Relaxed structures from a DFT study of Mo substituting for Si at the (011) twin boundary in C54 TiSi2

They can include metastable forms and reference structures, such as a clean host or a free molecule. Learned potentials proposed many of the starting structures, and made any amorphous part.

A bicrystal and its third vector (MoSi127Ti64), relaxed in r2SCAN:
192
Lattice="9.5577 5.9227 0.0058 -9.5577 5.9227 -0.0104 0.0203 -0.0094 23.9355" pbc="T T T"
Ti -4.143 4.669 -0.005
Ti 0.637 4.667 -0.001
Ti 5.415 4.669 0.011
Ti -0.64 7.631 0.002
Ti 4.139 7.63 0
Ti 0.637 10.591 0
Si -3.002 2.645 1.145
Si -6.561 5.609 1.149
Si -1.778 5.607 1.147
Si 1.781 2.646 1.157
Si 2.997 5.606 1.155
Si 7.778 5.606 1.164
Si -3.004 8.569 1.154
Si 1.774 8.566 1.154
Si 0.605 0.644 1.992
Si -5.388 3.607 1.983
Si -0.603 3.608 1.988
Si 4.173 3.607 1.993
Si -4.177 6.568 1.992
Si 0.602 6.569 1.995
Si 5.383 6.568 1.992
Si -0.605 9.531 1.994
Ti -1.776 1.571 3.016
Ti -3.003 4.531 3.013
Ti 1.778 4.534 3.035
Ti 6.557 4.534 3.037
Ti -6.558 7.492 3.022
Ti -1.779 7.492 3.024
Ti 2.999 7.495 3.027
Ti 1.775 10.451 3.026
Si 0.593 2.498 3.975
Si -5.371 5.462 3.968
Si -0.594 5.466 3.977
Si 4.19 5.468 3.973
Si -4.193 8.429 3.978
Si 0.583 8.426 3.988
Si 5.366 8.43 3.971
Si -0.584 11.388 3.984
Si -1.784 3.506 4.995
Si 2.996 3.515 5.032
Si -7.776 6.471 5.019
Si -2.998 6.473 5.015
Si 1.788 6.479 5.026
Si 6.565 6.489 5.012
Si -1.789 9.443 5.021
Si 2.989 9.441 5.023
Ti -0.586 1.481 5.971
Ti -4.188 4.435 5.964
Ti 0.602 4.429 5.971
Ti 5.378 4.448 5.983
Ti -5.382 7.385 5.959
Ti -0.599 7.403 5.996
Ti 4.183 7.409 5.971
Ti 0.585 10.352 6.008
Si -2.981 2.414 6.916
Si 1.792 2.383 6.935
Si -6.571 5.347 6.938
Si -1.787 5.314 6.889
Si 2.997 5.362 6.934
Si 7.777 5.382 6.926
Si -3.019 8.302 6.878
Si 1.801 8.311 6.929
Si 0.572 0.436 7.996
Si -5.358 3.411 7.987
Si -0.569 3.414 7.972
Si 4.194 3.409 7.972
Si -4.209 6.368 7.983
Si 0.626 6.361 7.983
Si 5.367 6.419 7.963
Si -0.649 9.339 8.02
Ti -1.773 7.191 8.82
Ti -1.777 1.406 8.915
Ti 1.806 4.321 8.934
Ti -2.989 4.352 8.942
Ti 6.535 4.407 8.892
Ti -6.541 7.3 8.937
Ti 1.787 10.25 8.936
Ti 2.994 7.306 8.952
Si -4.141 8.242 9.946
Si 0.614 2.303 9.972
Si -0.561 5.216 9.972
Si -5.372 5.255 9.974
Si 4.204 5.267 9.962
Si 0.64 8.14 9.981
Si 5.41 8.212 9.982
Si -0.612 11.235 9.979
Mo -1.712 9.014 10.634
Si -1.767 3.258 10.819
Si 3.042 3.264 10.817
Si -7.781 6.219 10.797
Si 1.819 6.176 10.837
Si 6.641 6.17 10.818
Si -2.909 6.261 10.836
Si 3.012 9.187 10.827
Ti -0.605 1.251 11.983
Ti -4.114 4.213 11.961
Ti 0.664 4.171 11.991
Ti 5.463 4.168 11.986
Ti -5.388 7.147 11.966
Ti -0.593 7.096 12.041
Ti 4.171 7.151 11.976
Ti 0.626 10.127 11.978
Si 3.034 3.247 13.134
Si -1.756 3.258 13.128
Si -7.752 6.213 13.115
Si 1.819 6.203 13.147
Si 6.587 6.215 13.132
Si -1.754 9.179 13.086
Si 3.028 9.172 13.135
Si -2.969 6.215 13.154
Si 0.638 2.284 13.986
Si -5.351 5.247 13.968
Si -0.562 5.227 14.004
Si 4.212 5.245 13.979
Si -4.138 8.213 13.98
Si 0.636 8.219 13.999
Si 5.416 8.216 13.967
Si -0.578 11.177 13.988
Ti -1.747 1.372 15.004
Ti -2.965 4.323 15.012
Ti 1.82 4.319 15.013
Ti 6.598 4.324 15.016
Ti -6.523 7.283 14.994
Ti -1.736 7.282 15.023
Ti 3.038 7.29 15.008
Ti 1.817 10.251 15.015
Si 0.621 0.43 15.962
Si -5.332 3.394 15.957
Si -0.551 3.388 15.965
Si 4.229 3.389 15.96
Si -4.15 6.358 15.96
Si 0.634 6.352 15.965
Si 5.407 6.357 15.959
Si -0.553 9.317 15.967
Si -2.955 2.381 17.001
Si 1.827 2.378 17.005
Si -6.527 5.341 17.001
Si -1.748 5.344 17.002
Si 3.032 5.34 17.005
Si 7.807 5.345 17.015
Si -2.953 8.303 17.004
Si 1.828 8.302 17.01
Ti -0.556 1.458 17.957
Ti -4.145 4.421 17.954
Ti 0.636 4.417 17.964
Ti 5.414 4.42 17.968
Ti -5.336 7.38 17.95
Ti -0.557 7.382 17.96
Ti 4.221 7.381 17.961
Ti 0.635 10.343 17.962
Si -1.748 3.497 18.91
Si 3.031 3.497 18.915
Si -7.732 6.46 18.906
Si -2.953 6.46 18.916
Si 1.826 6.461 18.914
Si 6.604 6.458 18.915
Si -1.749 9.422 18.915
Si 3.031 9.421 18.917
Si 0.629 2.485 19.958
Si -5.328 5.448 19.951
Si -0.552 5.449 19.951
Si 4.23 5.448 19.956
Si -4.15 8.411 19.955
Si 0.628 8.409 19.957
Si 5.406 8.409 19.957
Si -0.551 11.371 19.956
Ti -1.739 1.552 20.904
Ti -2.962 4.514 20.903
Ti 1.817 4.514 20.909
Ti 6.597 4.514 20.919
Ti -6.518 7.475 20.898
Ti -1.739 7.476 20.91
Ti 3.04 7.474 20.909
Ti 1.817 10.437 20.911
Si 0.644 0.628 21.944
Si -5.345 3.588 21.938
Si -0.565 3.589 21.937
Si 4.214 3.588 21.942
Si 0.643 6.55 21.944
Si 5.422 6.55 21.943
Si -4.135 6.55 21.943
Si -0.566 9.511 21.943
Si -2.962 2.628 22.774
Si 1.819 2.626 22.782
Si -6.518 5.589 22.775
Si -1.739 5.589 22.775
Si 3.04 5.587 22.782
Si 7.819 5.587 22.793
Si 1.818 8.55 22.782
Si -2.962 8.551 22.782
Ti -0.619 1.699 23.931
Ti -5.397 7.622 23.924
